Relaxed crystal structures

BaCuSi2P3 (P21/m), relaxed in r2SCAN:
{"group": "P2_1/m", "cell": {"a": 4.555, "b": 10.197, "c": 6.967, "beta": 109.19}, "sites": [["Ba", "2e", 0.2214, 0.25, 0.0086], ["Cu", "2e", 0.4155, 0.25, 0.5961], ["Si", "4f", 0.2312, 0.5591, 0.5275], ["P", "2e", 0.9151, 0.25, 0.3684], ["P", "4f", 0.3785, 0.5539, 0.2465]]}
